Relaxed structures from a DFT study of AlCl3 adsorbed on bare amorphous InGaZnO4

They can include metastable forms and reference structures, such as a clean host or a free molecule. Learned potentials proposed many of the starting structures, and made any amorphous part.

A slab (AlCl3Ga12H6In12O51Zn12), relaxed in r2SCAN+rVV10 with the first 49 atoms held:
97
Lattice="10.829 0 0 0.3179 10.7511 0 0 0 32" pbc="T T F"
H 6.159 1.301 5.038
H 9.985 6.903 5
O 6.706 1.677 5.732
H 1.831 8.44 5.737
O 10.09 6.826 5.95
H 6.772 5.285 6.134
O 8.868 9.608 6.05
O 2.513 8.651 6.381
H 3.297 10.146 6.561
Zn 3.717 7.121 6.902
Zn 6.086 3.032 7.03
O 6.423 4.947 6.963
O 2.601 5.678 7.016
In 7.698 0.346 7.124
Zn 0.766 6.134 7.088
Ga 9.493 8.29 7.071
O 3.888 10.652 7.162
O 5.386 7.717 7.442
O 4.489 2.702 8.114
O 0.259 7.92 8.051
O 1.716 3.176 8.243
Zn 1.709 9.127 8.236
Ga 4.83 9.322 8.173
O 7.258 2.042 8.269
In 2.622 1.39 8.402
H 9.552 5.044 8.396
O 10.501 5.272 8.447
O 8.415 7.617 8.45
O 6.345 10.305 8.376
In 3.377 4.463 8.578
In 6.727 6.307 8.645
O 9.246 10.389 8.787
O 0.994 0.127 8.881
O 3.435 8.629 9.243
In 5.629 1.426 9.6
O 8.09 4.944 9.619
O 4.987 5.459 9.582
Ga 10.218 0.599 9.681
O 9.913 2.411 9.734
Zn 8.079 2.971 9.749
In 10.23 7.105 9.838
In 7.68 9.351 9.783
In 0.573 3.853 9.89
O 3.678 0.929 10.12
O 2.184 5.177 10.183
Zn 4.381 7.154 10.381
O 6.287 7.765 10.385
O 6.467 2.804 10.964
Zn 2.419 8.977 10.968
O 6.555 0.071 10.992
O 0.609 8.404 11.002
O 10.416 5.489 11.199
O 8.841 8.283 11.159
Zn 5.718 4.568 11.264
O 1.495 2.455 11.355
O 9.964 0.283 11.528
Ga 8.695 4.945 11.452
Ga 2.917 1.278 11.799
O 3.248 7.336 11.92
Ga 7.135 7.517 12.116
Ga 10.199 9.237 12.098
In 2.422 5.416 12.21
O 7.166 5.662 12.157
O 2.882 10.265 12.288
O 9.005 3.339 12.385
In 10.65 2.019 12.575
O 4.3 4.597 12.575
In 6.38 1.196 12.652
O 4.336 1.725 12.914
O 5.792 8.392 13.226
Zn 3.901 8.515 13.359
O 8.382 7.895 13.533
Ga 4.715 3.341 13.847
O 1.317 4.726 13.807
O 1.378 1.542 13.89
O 6.541 2.898 13.939
O 10.707 9.619 13.853
Zn 1.883 10.44 14.011
Ga 8.249 3.41 14.136
O 7.492 10.659 14.131
Ga 7.028 8.927 14.502
O 9.46 2.003 14.616
O 8.884 5.077 14.595
Zn 9.002 0.006 14.694
O 2.545 8.787 14.691
Ga 10.746 5.115 14.92
Zn 0.846 8.134 14.895
Ga 8.614 6.888 15.089
In 2.023 2.975 15.252
O 3.906 3.501 15.419
O 10.483 6.861 15.463
O 0.229 3.715 16.042
O 7.397 7.896 15.96
Al 10.036 2.246 16.361
Cl 9.217 0.028 16.927
Cl 1.234 1.295 17.053
Cl 8.32 3.231 17.219

A slab (AlCl3Ga12H6In12O51Zn12), relaxed in r2SCAN+rVV10 with the first 49 atoms held:
97
Lattice="10.829 0 0 0.3179 10.7511 0 0 0 32" pbc="T T F"
H 6.159 1.301 5.038
H 9.985 6.903 5
O 6.706 1.677 5.732
H 1.831 8.44 5.737
O 10.09 6.826 5.95
H 6.772 5.285 6.134
O 8.868 9.608 6.05
O 2.513 8.651 6.381
H 3.297 10.146 6.561
Zn 3.717 7.121 6.902
Zn 6.086 3.032 7.03
O 6.423 4.947 6.963
O 2.601 5.678 7.016
In 7.698 0.346 7.124
Zn 0.766 6.134 7.088
Ga 9.493 8.29 7.071
O 3.888 10.652 7.162
O 5.386 7.717 7.442
O 4.489 2.702 8.114
O 0.259 7.92 8.051
O 1.716 3.176 8.243
Zn 1.709 9.127 8.236
Ga 4.83 9.322 8.173
O 7.258 2.042 8.269
In 2.622 1.39 8.402
H 9.552 5.044 8.396
O 10.501 5.272 8.447
O 8.415 7.617 8.45
O 6.345 10.305 8.376
In 3.377 4.463 8.578
In 6.727 6.307 8.645
O 9.246 10.389 8.787
O 0.994 0.127 8.881
O 3.435 8.629 9.243
In 5.629 1.426 9.6
O 8.09 4.944 9.619
O 4.987 5.459 9.582
Ga 10.218 0.599 9.681
O 9.913 2.411 9.734
Zn 8.079 2.971 9.749
In 10.23 7.105 9.838
In 7.68 9.351 9.783
In 0.573 3.853 9.89
O 3.678 0.929 10.12
O 2.184 5.177 10.183
Zn 4.381 7.154 10.381
O 6.287 7.765 10.385
O 6.467 2.804 10.964
Zn 2.419 8.977 10.968
O 6.547 0.06 11.006
O 0.608 8.402 11.016
Zn 5.718 4.557 11.249
O 10.445 5.536 11.202
O 8.826 8.296 11.184
O 1.515 2.461 11.385
Ga 8.699 5.029 11.405
O 9.995 0.261 11.519
Ga 2.927 1.254 11.808
O 3.242 7.303 11.925
Ga 7.132 7.518 12.123
Ga 10.201 9.236 12.119
O 9.017 3.424 12.225
In 2.383 5.381 12.224
O 7.152 5.664 12.159
O 2.919 10.234 12.291
O 4.275 4.576 12.541
In 10.649 2.017 12.561
In 6.389 1.121 12.706
O 4.343 1.692 12.933
O 5.837 8.403 13.263
Zn 3.936 8.467 13.355
O 8.406 7.779 13.549
Ga 4.738 3.337 13.81
O 1.253 4.591 13.82
O 1.387 1.44 13.912
O 6.543 2.869 13.924
Ga 8.268 3.378 13.939
O 10.683 9.573 13.904
Zn 1.877 10.345 13.991
O 7.569 10.615 14.212
O 9.421 1.989 14.286
Ga 7.122 8.877 14.536
Zn 9.101 0.163 14.738
O 2.532 8.684 14.654
O 8.861 4.912 14.793
Zn 0.833 8.018 14.834
Ga 10.734 4.941 15.024
Ga 8.643 6.781 15.102
In 2.079 2.889 15.161
O 3.919 3.548 15.374
O 10.515 6.726 15.465
O 7.496 7.853 16
O 0.331 3.578 16.181
Cl 9.463 0.576 17.035
Cl 1.917 1.358 17.337
Al 10.775 2.358 17.382
Cl 10.139 3.172 19.192
